Relaxed structures from a DFT study of F at the coincidence interface of Mo(110) with O-terminated α-quartz SiO2(0001)

They can include metastable forms and reference structures, such as a clean host or a free molecule. Learned potentials proposed many of the starting structures, and made any amorphous part.

A periodic cell (FMo101O72Si30), relaxed in r2SCAN with the first 35 atoms held:
204
Lattice="-5.4572 7.7176 0 -11.8239 -5.1451 0 0.0711 -0.8247 23.7967" pbc="T T T"
Mo -11.497 -1.322 0.016
Mo -6.066 6.372 0.036
Mo -10.755 -3.882 0.142
Mo -14.227 -1.244 0.085
Mo -3.311 -1.147 0.101
Mo -9.755 1.146 0.109
Mo -10.728 4.047 0.104
Mo -8.928 -1.288 0.152
Mo -15.163 1.236 0.177
Mo -4.249 1.394 0.173
Mo -5.194 3.97 0.153
Si -12.531 -2.792 21.05
Si -7.523 -2.19 21.165
Si -2.848 -1.933 21.163
Si -14.877 1.474 21.179
Si -10.098 1.715 21.177
Si -5.642 1.717 21.191
O -11.284 -2.181 21.86
O -13.486 1.748 22.001
O -7.02 1.66 22.048
O -8.462 -3.113 22.134
O -4.182 -2.129 22.053
O -1.855 1.932 22.136
O -6.837 -1.115 22.19
O -10.925 0.724 22.181
O -9.459 2.805 22.216
O -1.784 -1.354 22.317
O -4.506 1.902 22.337
O -16.039 1.476 22.351
Mo -13.236 3.101 23.634
Mo -7.103 0.399 23.694
Mo -1.542 0.508 23.728
Mo -12.432 0.595 23.664
Mo -7.851 2.904 23.659
Mo -5.852 -2.061 23.792
Mo -11.585 2.624 2.142
Mo -11.581 -5.098 2.206
Mo -9.723 -2.56 2.225
Mo -7.02 -2.505 2.248
Mo -13.32 0.02 2.229
Mo -7.891 0.001 2.245
Mo -5.203 0.043 2.205
Mo -10.665 0.051 2.242
Mo -14.248 2.591 2.197
Mo -8.795 2.599 2.153
Mo -6.121 2.622 2.203
Mo -3.338 2.6 2.223
Mo -9.714 5.163 2.213
Mo -7.018 5.189 2.207
Mo -12.468 -2.536 2.253
Mo -2.427 0.035 2.279
Mo -4.252 5.18 2.263
Mo -6.08 -1.26 4.444
Mo -9.742 1.332 4.436
Mo -7.008 1.325 4.445
Mo -13.352 3.894 4.447
Mo -10.623 3.89 4.431
Mo -7.915 3.89 4.444
Mo -10.63 -3.83 4.467
Mo -11.54 -1.266 4.477
Mo -14.265 -1.24 4.476
Mo -8.835 -1.232 4.462
Mo -3.367 -1.244 4.457
Mo -15.182 1.33 4.453
Mo -12.445 1.328 4.456
Mo -4.272 1.325 4.466
Mo -1.542 1.327 4.459
Mo -5.182 3.887 4.457
Mo -6.086 6.455 4.471
Mo -11.541 -5.08 6.67
Mo -12.446 -2.521 6.692
Mo -9.722 -2.53 6.694
Mo -7 -2.533 6.657
Mo -13.359 0.029 6.673
Mo -10.641 0.049 6.696
Mo -7.908 0.038 6.666
Mo -2.436 0.045 6.685
Mo -5.178 0.05 6.667
Mo -14.272 2.612 6.679
Mo -11.546 2.611 6.687
Mo -8.821 2.622 6.674
Mo -6.09 2.622 6.673
Mo -3.352 2.616 6.685
Mo -9.729 5.183 6.673
Mo -6.994 5.192 6.673
Mo -4.26 5.185 6.683
Mo -10.62 -3.798 8.906
Mo -6.085 -1.263 8.882
Mo -14.28 -1.25 8.932
Mo -8.852 -1.221 8.884
Mo -3.369 -1.238 8.901
Mo -15.176 1.338 8.877
Mo -12.442 1.328 8.888
Mo -4.22 1.305 8.884
Mo -7.006 1.356 8.872
Mo -13.38 3.9 8.93
Mo -10.641 3.893 8.922
Mo -7.917 3.926 8.929
Mo -5.161 3.926 8.915
Mo -6.078 6.49 8.859
Mo -11.549 -1.268 9.023
Mo -9.702 1.314 8.954
Mo -1.52 1.349 8.991
Mo -5.197 0.058 10.923
Mo -11.564 2.512 10.947
Mo -6.975 5.361 10.91
Mo -11.482 -5.087 11.012
Mo -7.823 0.006 11.022
Mo -13.434 0.111 11.037
Mo -5.972 2.487 11.015
Mo -7.093 -2.405 11.058
Mo -14.227 2.597 11.131
Mo -4.282 5.231 11.12
Mo -9.607 -2.433 11.209
Mo -10.79 -0.106 11.217
Mo -2.256 0.104 11.163
Mo -3.533 2.564 11.196
Mo -8.801 2.921 11.209
Mo -9.772 5.031 11.267
F -10.296 1.756 12.414
O -10.191 -4.079 12.498
O -14.703 -0.956 12.493
O -4.121 -0.821 12.495
O -12.763 2.742 12.703
O -7.196 2.962 12.659
O -5.773 5.133 12.666
O -5.933 -2.808 12.811
O -12.415 -0.049 12.82
O -0.622 0.147 12.832
O -8.184 0.559 12.837
O -2.967 1.388 12.814
O -10.035 -1.283 12.901
Si -6.448 4.029 13.636
Si -13.564 -0.774 13.704
Si -3.693 0.221 13.686
Si -11.15 -4.689 13.75
Si -9.087 -0.319 13.84
Si -11.98 3.706 13.76
O -13.026 -2.156 14.293
O -15.72 1.795 14.278
O -5.297 3.27 14.47
O -4.957 0.696 14.56
O -10.774 3.031 14.611
O -2.662 -0.489 14.693
O -7.491 4.677 14.669
O -8.009 -1.056 14.767
O -10.063 0.492 14.831
O -7.619 -3.581 14.872
O -14.175 -0.052 15.004
O -11.481 -3.92 15.131
Si -5.399 1.978 15.433
Si -15.188 1.049 15.604
Si -10.487 1.812 15.635
Si -8.048 5.879 15.571
Si -12.479 -2.768 15.675
Si -7.816 -2.268 15.784
O -6.892 1.751 15.97
O -4.044 -2.296 16.073
O -4.632 5.555 16.38
O -11.818 1.477 16.467
O -11.635 -1.744 16.597
O -1.868 1.843 16.599
O -9.111 -2.428 16.699
O -6.55 -1.979 16.717
O -14.374 1.946 16.675
O -9.332 2.211 16.693
O -4.45 2.253 16.689
O -7.121 6.203 16.843
Si -5.063 -2.051 17.289
Si -7.854 1.916 17.252
Si -12.992 1.798 17.51
Si -3.096 2.334 17.536
Si -5.664 6.082 17.51
Si -10.357 -1.928 17.572
O -4.714 -0.637 17.976
O -11.531 -5.361 18.057
O -14.736 -1.303 18.075
O -7.758 0.563 18.142
O -7.417 3.168 18.172
O -10.081 -0.532 18.338
O -12.707 3.192 18.29
O -10.407 4.468 18.369
O -13.074 0.607 18.599
O -10.573 -3.045 18.692
O -3.256 1.378 18.82
O -5.762 5.097 18.776
Si -8.76 -0.15 19.199
Si -10.991 -4.466 19.277
Si -13.912 -0.591 19.271
Si -4.088 0.078 19.27
Si -11.492 3.657 19.258
Si -6.662 3.913 19.383
O -12.984 -1.708 19.947
O -8.206 -1.498 19.878
O -10.902 2.333 19.937
O -3.008 -0.863 19.99
O -15.192 2.585 20.051
O -5.641 2.952 20.163
O -12.179 -4.204 20.331
O -5.294 0.415 20.298
O -14.859 0.036 20.429
O -8.974 0.853 20.424
O -6.42 -3.135 20.499
O -7.733 4.446 20.472

A periodic cell (FMo100O72Si30), relaxed in r2SCAN with the first 35 atoms held:
203
Lattice="-5.4572 7.7176 0 -11.8239 -5.1451 0 0.0711 -0.8247 23.7967" pbc="T T T"
Mo -11.497 -1.322 0.016
Mo -6.066 6.372 0.036
Mo -10.755 -3.882 0.142
Mo -14.227 -1.244 0.085
Mo -3.311 -1.147 0.101
Mo -9.755 1.146 0.109
Mo -10.728 4.047 0.104
Mo -8.928 -1.288 0.152
Mo -15.163 1.236 0.177
Mo -4.249 1.394 0.173
Mo -5.194 3.97 0.153
Si -12.531 -2.792 21.05
Si -7.523 -2.19 21.165
Si -2.848 -1.933 21.163
Si -14.877 1.474 21.179
Si -10.098 1.715 21.177
Si -5.642 1.717 21.191
O -11.284 -2.181 21.86
O -13.486 1.748 22.001
O -7.02 1.66 22.048
O -8.462 -3.113 22.134
O -4.182 -2.129 22.053
O -1.855 1.932 22.136
O -6.837 -1.115 22.19
O -10.925 0.724 22.181
O -9.459 2.805 22.216
O -1.784 -1.354 22.317
O -4.506 1.902 22.337
O -16.039 1.476 22.351
Mo -13.236 3.101 23.634
Mo -7.103 0.399 23.694
Mo -1.542 0.508 23.728
Mo -12.432 0.595 23.664
Mo -7.851 2.904 23.659
Mo -5.852 -2.061 23.792
Mo -11.579 2.622 2.14
Mo -11.572 -5.102 2.21
Mo -9.716 -2.563 2.226
Mo -13.314 0.018 2.23
Mo -10.657 0.046 2.244
Mo -7.881 -0.002 2.248
Mo -5.192 0.039 2.207
Mo -14.241 2.589 2.197
Mo -8.789 2.595 2.154
Mo -6.111 2.619 2.203
Mo -3.327 2.599 2.225
Mo -9.706 5.159 2.211
Mo -7.011 5.186 2.208
Mo -12.459 -2.54 2.252
Mo -7.011 -2.51 2.251
Mo -2.417 0.032 2.278
Mo -4.246 5.179 2.263
Mo -6.065 -1.268 4.447
Mo -9.731 1.332 4.436
Mo -6.991 1.319 4.444
Mo -10.605 3.886 4.439
Mo -7.898 3.889 4.439
Mo -10.613 -3.829 4.472
Mo -11.525 -1.267 4.485
Mo -3.349 -1.252 4.458
Mo -14.254 -1.25 4.474
Mo -8.817 -1.238 4.46
Mo -15.167 1.323 4.46
Mo -12.437 1.322 4.459
Mo -4.251 1.315 4.465
Mo -1.522 1.324 4.461
Mo -13.334 3.885 4.452
Mo -5.166 3.881 4.456
Mo -6.071 6.455 4.478
Mo -11.519 -5.091 6.682
Mo -12.435 -2.535 6.699
Mo -9.699 -2.54 6.697
Mo -6.978 -2.536 6.659
Mo -13.335 0.037 6.683
Mo -10.614 0.033 6.698
Mo -7.89 0.029 6.657
Mo -5.149 0.043 6.655
Mo -2.417 0.028 6.703
Mo -14.252 2.622 6.693
Mo -11.518 2.622 6.699
Mo -8.797 2.606 6.668
Mo -6.067 2.62 6.66
Mo -3.332 2.613 6.689
Mo -9.696 5.174 6.677
Mo -6.964 5.179 6.671
Mo -4.231 5.187 6.684
Mo -6.954 1.336 8.839
Mo -10.582 -3.78 8.937
Mo -6.033 -1.274 8.866
Mo -3.307 -1.252 8.901
Mo -14.259 -1.25 8.942
Mo -8.796 -1.221 8.903
Mo -15.17 1.338 8.882
Mo -12.443 1.327 8.871
Mo -9.715 1.321 8.909
Mo -4.186 1.288 8.876
Mo -13.314 3.881 8.948
Mo -10.617 3.886 8.94
Mo -7.937 3.907 8.935
Mo -5.149 3.914 8.915
Mo -6.057 6.484 8.871
Mo -11.517 -1.237 9.006
Mo -1.478 1.352 8.985
Mo -5.142 0.007 10.931
Mo -7.779 0.075 10.945
Mo -11.477 -5.08 11.025
Mo -13.405 0.143 11.025
Mo -5.953 2.517 10.956
Mo -6.883 5.333 11.022
Mo -2.262 0.066 11.146
Mo -11.51 2.497 11.126
Mo -8.816 2.463 11.069
Mo -4.332 5.214 11.135
Mo -9.467 -2.432 11.2
Mo -7.011 -2.402 11.151
Mo -10.83 0.018 11.216
Mo -3.52 2.547 11.184
Mo -14.188 2.609 11.158
O -7.292 3.488 12.306
O -4.034 -0.824 12.418
O -10.156 -4.035 12.484
O -14.696 -0.944 12.457
F -10.083 3.214 12.472
O -8.416 0.924 12.739
O -9.97 -1.172 12.803
O -12.385 -0.136 12.783
O -0.591 0.252 12.834
O -2.981 1.407 12.821
O -12.795 2.64 12.827
O -5.671 5.292 12.837
O -6.373 -2.66 12.973
Si -6.463 4.116 13.601
Si -13.575 -0.78 13.682
Si -3.668 0.179 13.652
Si -11.115 -4.603 13.756
Si -9.167 -0.094 13.755
Si -12.258 3.781 13.872
O -5.46 3.041 14.23
O -13.092 -2.154 14.324
O -15.692 1.885 14.291
O -2.603 -0.531 14.633
O -4.932 0.568 14.581
O -8.096 -0.815 14.71
O -10.253 0.683 14.658
O -7.467 4.618 14.737
O -11.092 3.2 14.844
O -7.997 -3.453 14.867
O -14.17 0.002 14.949
O -11.433 -3.819 15.136
Si -5.421 1.888 15.364
Si -15.187 1.08 15.582
Si -8.043 5.875 15.564
Si -12.501 -2.741 15.698
Si -7.944 -2.07 15.709
Si -10.602 1.898 15.655
O -6.862 1.665 16.015
O -4.046 -2.267 16.052
O -4.645 5.556 16.316
O -6.572 -1.941 16.524
O -4.408 2.349 16.516
O -11.725 -1.676 16.638
O -11.799 1.417 16.609
O -1.859 1.808 16.624
O -9.323 2.227 16.584
O -9.149 -2.076 16.742
O -14.379 1.933 16.688
O -7.13 6.218 16.84
Si -5.136 -2.056 17.207
Si -7.896 1.869 17.232
Si -3.132 2.33 17.486
Si -5.665 6.05 17.479
Si -10.453 -1.84 17.625
Si -13.03 1.78 17.569
O -4.82 -0.678 17.984
O -11.522 -5.421 18.075
O -14.773 -1.325 18.081
O -7.899 0.497 18.094
O -7.466 3.089 18.198
O -12.784 3.18 18.348
O -10.508 4.435 18.261
O -10.255 -0.517 18.533
O -10.569 -3.094 18.605
O -13.141 0.601 18.656
O -3.37 1.352 18.737
O -5.768 5.017 18.701
Si -8.837 -0.165 19.238
Si -11.525 3.655 19.248
Si -10.989 -4.482 19.26
Si -13.967 -0.617 19.293
Si -4.149 0.043 19.25
Si -6.683 3.877 19.363
O -13.014 -1.723 19.949
O -8.244 -1.508 19.893
O -10.889 2.349 19.931
O -3.043 -0.863 19.983
O -15.192 2.585 20.052
O -5.647 2.948 20.162
O -12.172 -4.193 20.312
O -5.326 0.406 20.302
O -6.404 -3.107 20.483
O -14.902 0.017 20.457
O -8.949 0.869 20.45
O -7.732 4.457 20.45

A slab (FMo101O72Si30, net moment 3.5 μB), relaxed in r2SCAN with the first 35 atoms held:
204
Lattice="-5.4572 7.7176 0 -11.8239 -5.1451 0 0 0 35.64" pbc="T T F"
Si -12.531 -2.792 15.338
Si -7.523 -2.19 15.453
Si -14.877 1.474 15.468
Si -10.098 1.715 15.466
Si -5.642 1.717 15.479
Si -8.305 5.784 15.452
O -11.284 -2.181 16.149
O -13.486 1.748 16.289
O -7.02 1.66 16.337
O -9.639 5.588 16.342
O -8.462 -3.113 16.423
O -1.855 1.932 16.425
O -6.837 -1.115 16.478
O -10.925 0.724 16.47
O -9.459 2.805 16.505
O -16.039 1.476 16.639
O -4.506 1.902 16.625
O -7.241 6.363 16.605
Mo -7.851 2.904 17.947
Mo -13.236 3.101 17.922
Mo -7.103 0.399 17.982
Mo -1.542 0.508 18.017
Mo -12.432 0.595 17.952
Mo -11.426 -2.147 18.101
Mo -5.852 -2.061 18.081
Mo -5.995 5.548 18.121
Mo -8.857 -2.112 18.238
Mo -9.684 0.322 18.194
Mo -16.141 3.01 18.227
Mo -5.123 3.145 18.238
Mo -2.332 3.076 18.17
Mo -10.656 3.222 18.189
Mo -8.697 5.745 18.187
Mo -15.092 0.411 18.263
Mo -4.177 0.569 18.258
O -3.883 0.286 6.49
O -6.859 4.263 6.543
O -13.827 -0.552 6.609
O -9.388 -0.781 6.689
O -11.236 -4.004 6.814
O -12.019 2.923 6.923
O -3.335 3.763 7.005
O -7.998 1.273 7.319
O -9.925 -3.286 7.417
O -9.958 5.661 7.541
O -5.911 -2.202 7.771
Si -3.974 -0.498 7.882
Si -8.97 0.088 7.991
O -8.259 2.532 7.989
Si -6.903 3.517 7.964
Si -13.982 -1.16 8.093
Si -11.824 3.934 8.133
Si -10.67 -4.453 8.261
O -5.564 2.693 8.345
O -15.462 1.845 8.548
O -13.081 -2.358 8.649
O -2.562 -0.823 8.642
O -10.205 0.74 8.813
O -4.87 0.252 9.014
O -13.184 4.334 8.969
O -8.114 -0.75 9.075
O -10.795 3.301 9.223
O -7.203 4.452 9.262
O -14.234 -0.262 9.405
O -11.475 -4.101 9.623
Si -5.307 1.691 9.576
Si -7.911 5.781 9.809
Si -7.826 -2.081 9.922
Si -15.126 0.99 9.876
Si -10.45 1.89 9.91
Si -12.439 -2.867 10.034
O -9.356 5.406 10.409
O -6.641 1.543 10.454
O -4.193 2.334 10.564
O -4.632 5.591 10.606
O -6.486 -1.939 10.801
O -11.575 -1.734 10.808
O -11.697 1.451 10.845
O -14.293 1.87 10.944
O -9.184 2.038 10.904
O -9.026 -2.304 10.971
O -1.723 1.794 11.102
O -7.073 6.387 11.056
Si -5.056 -2.097 11.481
Si -7.754 1.779 11.564
Si -3.105 2.329 11.738
Si -5.654 6.102 11.741
Si -10.323 -1.904 11.812
Si -12.938 1.744 11.806
O -4.792 -0.741 12.314
O -16.899 2.285 12.415
O -2.979 3.819 12.371
O -7.729 0.449 12.497
O -7.442 3.041 12.53
O -10.474 4.389 12.547
O -12.763 3.136 12.63
O -10.126 -0.534 12.661
O -10.543 -3.06 12.906
O -13.061 0.55 12.895
O -3.478 1.389 12.996
O -5.821 5.046 12.954
Si -13.953 -0.615 13.541
Si -8.799 -0.183 13.512
Si -4.158 0.046 13.539
Si -11.521 3.65 13.52
Si -10.945 -4.451 13.56
Si -6.674 3.887 13.647
O -8.305 -1.534 14.227
O -13.036 -1.719 14.263
O -3.034 -0.809 14.324
O -10.913 2.356 14.258
O -15.162 2.643 14.403
O -5.64 2.99 14.503
O -12.146 -4.183 14.613
O -5.335 0.403 14.608
O -14.884 0.048 14.709
O -8.981 0.843 14.734
O -7.735 4.464 14.744
O -11.863 4.625 14.754
Mo -11.516 1.796 20.225
Mo -8.724 1.766 20.243
Mo -12.399 -3.367 20.34
Mo -9.656 -3.392 20.313
Mo -13.25 -0.812 20.318
Mo -10.595 -0.781 20.33
Mo -7.819 -0.831 20.332
Mo -5.131 -0.785 20.29
Mo -14.177 1.76 20.283
Mo -6.049 1.796 20.289
Mo -3.265 1.77 20.311
Mo -9.641 4.335 20.301
Mo -12.405 4.38 20.335
Mo -6.946 4.357 20.296
Mo -4.182 4.353 20.35
Mo -5.144 6.933 20.295
Mo -2.355 -0.797 20.372
Mo -8.76 -2.07 22.544
Mo -6.012 -2.097 22.532
Mo -15.114 0.491 22.545
Mo -12.377 0.493 22.547
Mo -9.672 0.499 22.513
Mo -6.933 0.484 22.536
Mo -13.289 3.058 22.536
Mo -10.552 3.056 22.52
Mo -7.841 3.057 22.534
Mo -8.753 5.638 22.541
Mo -11.471 -2.101 22.568
Mo -4.206 0.488 22.555
Mo -1.472 0.488 22.558
Mo -5.11 3.048 22.551
Mo -16.019 3.054 22.554
Mo -2.374 3.068 22.564
Mo -6.014 5.62 22.567
Mo -12.388 4.344 24.749
Mo -12.383 -3.37 24.797
Mo -9.654 -3.38 24.786
Mo -13.298 -0.8 24.773
Mo -10.562 -0.804 24.784
Mo -7.842 -0.796 24.752
Mo -5.103 -0.794 24.769
Mo -2.373 -0.794 24.789
Mo -14.209 1.774 24.774
Mo -11.478 1.766 24.76
Mo -8.746 1.776 24.756
Mo -6.02 1.782 24.759
Mo -3.289 1.773 24.785
Mo -9.657 4.345 24.761
Mo -4.19 4.342 24.797
Mo -6.928 4.354 24.765
Mo -5.1 6.923 24.788
Mo -11.497 -2.084 27.035
Mo -8.744 -2.094 27.019
Mo -6.027 -2.085 26.994
Mo -15.1 0.475 27.017
Mo -12.378 0.499 26.984
Mo -9.664 0.482 27.009
Mo -6.925 0.489 27.001
Mo -4.204 0.484 26.994
Mo -1.468 0.493 27.044
Mo -13.293 3.049 26.997
Mo -2.35 3.044 27.048
Mo -16.046 3.077 27.042
Mo -10.567 3.076 27
Mo -7.831 3.052 27.007
Mo -5.095 3.068 27.02
Mo -8.737 5.637 27.017
Mo -6.009 5.628 27.013
Mo -9.588 -3.328 29.095
Mo -10.573 -0.758 29.085
Mo -7.787 -0.764 29.127
Mo -5.152 -0.827 29.126
Mo -2.418 -0.807 29.088
Mo -14.15 1.763 29.121
Mo -11.481 1.809 29.123
Mo -8.759 1.773 29.128
Mo -6.005 1.761 29.119
Mo -12.399 4.344 29.133
Mo -6.917 4.286 29.145
Mo -9.657 4.354 29.128
Mo -5.078 6.817 29.119
Mo -13.238 -0.693 29.185
Mo -3.351 1.662 29.173
Mo -4.258 4.41 29.166
F -2.779 3.331 30.503

A slab (FMo101O72Si30, net moment 3.5 μB), relaxed in r2SCAN with the first 35 atoms held:
204
Lattice="-5.4572 7.7176 0 -11.8239 -5.1451 0 0 0 35.64" pbc="T T F"
Si -12.531 -2.792 15.338
Si -7.523 -2.19 15.453
Si -14.877 1.474 15.468
Si -10.098 1.715 15.466
Si -5.642 1.717 15.479
Si -8.305 5.784 15.452
O -11.284 -2.181 16.149
O -13.486 1.748 16.289
O -7.02 1.66 16.337
O -9.639 5.588 16.342
O -8.462 -3.113 16.423
O -1.855 1.932 16.425
O -6.837 -1.115 16.478
O -10.925 0.724 16.47
O -9.459 2.805 16.505
O -16.039 1.476 16.639
O -4.506 1.902 16.625
O -7.241 6.363 16.605
Mo -7.851 2.904 17.947
Mo -13.236 3.101 17.922
Mo -7.103 0.399 17.982
Mo -1.542 0.508 18.017
Mo -12.432 0.595 17.952
Mo -11.426 -2.147 18.101
Mo -5.852 -2.061 18.081
Mo -5.995 5.548 18.121
Mo -8.857 -2.112 18.238
Mo -9.684 0.322 18.194
Mo -16.141 3.01 18.227
Mo -5.123 3.145 18.238
Mo -2.332 3.076 18.17
Mo -10.656 3.222 18.189
Mo -8.697 5.745 18.187
Mo -15.092 0.411 18.263
Mo -4.177 0.569 18.258
O -3.893 0.281 6.488
O -6.857 4.255 6.54
O -13.829 -0.56 6.606
O -9.395 -0.784 6.69
O -11.232 -4.003 6.813
O -12.028 2.914 6.928
O -3.338 3.758 7.007
O -8.007 1.274 7.312
O -9.919 -3.288 7.414
O -9.961 5.655 7.544
O -5.914 -2.208 7.767
Si -3.978 -0.503 7.881
Si -8.972 0.088 7.989
O -8.261 2.531 7.989
Si -6.903 3.513 7.962
Si -13.983 -1.163 8.093
Si -11.83 3.929 8.134
Si -10.666 -4.452 8.26
O -5.565 2.687 8.344
O -15.461 1.844 8.546
O -2.565 -0.827 8.637
O -13.083 -2.361 8.65
O -10.207 0.738 8.814
O -4.872 0.248 9.015
O -13.188 4.335 8.971
O -8.111 -0.748 9.071
O -10.799 3.299 9.224
O -7.201 4.45 9.259
O -14.23 -0.262 9.402
O -11.47 -4.099 9.622
Si -5.305 1.688 9.577
Si -7.909 5.779 9.806
Si -7.825 -2.078 9.921
Si -15.123 0.99 9.874
Si -10.45 1.889 9.911
Si -12.437 -2.868 10.034
O -9.352 5.403 10.411
O -6.636 1.543 10.46
O -4.185 2.331 10.559
O -4.628 5.589 10.605
O -6.482 -1.939 10.795
O -11.574 -1.732 10.805
O -11.693 1.45 10.85
O -14.29 1.871 10.941
O -9.181 2.039 10.9
O -9.022 -2.293 10.974
O -7.068 6.389 11.049
O -1.717 1.793 11.104
Si -5.054 -2.099 11.479
Si -7.754 1.776 11.565
Si -3.102 2.327 11.737
Si -5.652 6.1 11.738
Si -10.324 -1.902 11.811
Si -12.938 1.744 11.807
O -4.792 -0.743 12.315
O -16.897 2.28 12.416
O -2.979 3.817 12.37
O -7.733 0.444 12.494
O -7.445 3.036 12.535
O -10.475 4.387 12.546
O -12.765 3.136 12.631
O -10.132 -0.535 12.667
O -10.542 -3.063 12.901
O -13.064 0.55 12.895
O -5.824 5.042 12.948
O -3.479 1.387 12.994
Si -13.954 -0.615 13.541
Si -8.802 -0.184 13.513
Si -4.159 0.045 13.538
Si -11.522 3.65 13.52
Si -10.945 -4.452 13.559
Si -6.675 3.885 13.647
O -8.307 -1.534 14.228
O -13.037 -1.718 14.264
O -3.034 -0.808 14.324
O -10.915 2.356 14.259
O -15.162 2.644 14.403
O -5.639 2.991 14.503
O -12.146 -4.182 14.611
O -5.335 0.403 14.607
O -14.886 0.048 14.708
O -8.98 0.844 14.734
O -7.734 4.464 14.744
O -11.862 4.626 14.753
Mo -11.515 1.796 20.225
Mo -8.726 1.764 20.244
Mo -12.399 -3.369 20.34
Mo -9.657 -3.391 20.312
Mo -13.25 -0.812 20.318
Mo -10.596 -0.782 20.33
Mo -7.819 -0.831 20.332
Mo -5.132 -0.787 20.291
Mo -14.177 1.759 20.282
Mo -6.048 1.795 20.288
Mo -3.265 1.77 20.312
Mo -9.641 4.335 20.301
Mo -12.407 4.378 20.337
Mo -6.948 4.355 20.297
Mo -4.182 4.353 20.349
Mo -5.146 6.932 20.296
Mo -2.356 -0.797 20.371
Mo -8.761 -2.07 22.546
Mo -6.012 -2.095 22.532
Mo -15.112 0.491 22.545
Mo -12.376 0.49 22.548
Mo -9.671 0.498 22.515
Mo -6.935 0.484 22.536
Mo -13.287 3.059 22.534
Mo -10.553 3.053 22.523
Mo -7.839 3.057 22.531
Mo -8.756 5.637 22.541
Mo -11.47 -2.102 22.569
Mo -4.207 0.487 22.555
Mo -1.475 0.487 22.556
Mo -5.111 3.047 22.55
Mo -16.017 3.053 22.554
Mo -2.374 3.067 22.563
Mo -6.015 5.622 22.564
Mo -12.385 -3.373 24.796
Mo -9.652 -3.381 24.784
Mo -13.295 -0.804 24.78
Mo -10.566 -0.807 24.789
Mo -7.838 -0.799 24.753
Mo -5.108 -0.799 24.769
Mo -2.377 -0.792 24.792
Mo -14.204 1.769 24.777
Mo -11.478 1.768 24.756
Mo -8.754 1.769 24.762
Mo -6.021 1.778 24.762
Mo -3.291 1.773 24.787
Mo -12.387 4.342 24.752
Mo -9.66 4.343 24.758
Mo -6.933 4.349 24.762
Mo -4.196 4.342 24.787
Mo -5.108 6.923 24.779
Mo -11.466 -2.072 27.04
Mo -8.746 -2.091 27.018
Mo -6.024 -2.082 27.003
Mo -15.116 0.483 26.979
Mo -12.378 0.482 27.022
Mo -9.651 0.482 26.993
Mo -6.926 0.486 27.001
Mo -4.205 0.505 27.017
Mo -1.458 0.492 27.04
Mo -13.292 3.044 26.991
Mo -7.835 3.048 27.007
Mo -16.042 3.071 27.038
Mo -10.572 3.07 27.006
Mo -5.113 3.071 27.002
Mo -8.737 5.641 27.02
Mo -6.013 5.63 27.013
Mo -2.353 3.053 27.058
Mo -9.552 -3.375 29.102
Mo -7.837 -0.766 29.128
Mo -5.136 -0.849 29.129
Mo -2.413 -0.826 29.087
Mo -14.166 1.739 29.128
Mo -8.761 1.741 29.121
Mo -3.374 1.74 29.103
Mo -11.459 1.826 29.102
Mo -6.011 1.765 29.133
Mo -9.645 4.345 29.132
Mo -6.953 4.301 29.136
Mo -12.408 4.351 29.136
Mo -4.212 4.368 29.134
Mo -5.077 6.821 29.103
Mo -10.548 -0.841 29.172
Mo -13.358 -0.703 29.174
F -12.005 -1.418 30.587
